Relaxed structures from a DFT study of gaseous PdCp(OH); name: (cyclopentadienyl)(hydroxo)palladium

They can include metastable forms and fragments. An ion may have rearranged or come apart. Learned potentials proposed many of the starting structures.

The neutral form of PdCp(OH) (5 C, 6 H, 1 O and 1 Pd atoms, triplet), relaxed in ωB97X-D3(BJ):
13
pbc="F F F"
Pd 0.276 0.828 -0.904
C 0.31 -0.058 1.29
C 1.122 -0.855 0.425
C 0.278 -1.423 -0.573
C -1.052 -0.969 -0.334
C -1.032 -0.128 0.821
H 0.661 0.513 2.15
H 2.196 -1.011 0.521
H 0.591 -2.099 -1.369
H -1.933 -1.228 -0.921
H -1.892 0.379 1.258
O 0.368 2.668 -1.477
H 0.107 3.381 -0.886

The cation of PdCp(OH) (5 C, 6 H, 1 O and 1 Pd atoms, charge +1, doublet), relaxed in ωB97X-D3(BJ):
13
pbc="F F F"
Pd 0.129 0.777 -0.914
C -0.542 -1.358 -0.631
C -1.326 -0.538 0.22
C -0.409 0.184 1.055
C 0.938 -0.34 0.816
C 0.839 -1.282 -0.226
H -0.923 -1.974 -1.448
H -2.407 -0.399 0.179
H -0.675 0.926 1.81
H 1.845 -0.028 1.336
H 1.668 -1.821 -0.688
O 0.391 2.6 -1.109
H 0.471 3.252 -0.399

The anion of PdCp(OH) (5 C, 6 H, 1 O and 1 Pd atoms, charge -1, doublet), relaxed in ωB97X-D3(BJ):
13
pbc="F F F"
Pd -1.279 -0.306 0.799
C 0.853 1.285 -0.37
C 1.569 0.118 -0.079
C 0.814 -1.003 -0.544
C -0.357 -0.508 -1.194
C -0.372 0.914 -1.018
H 1.138 2.303 -0.091
H 2.507 0.062 0.481
H 1.115 -2.051 -0.489
H -1.053 -1.091 -1.802
H -1.087 1.605 -1.47
O -2.224 -0.758 2.523
H -1.625 -0.571 3.254
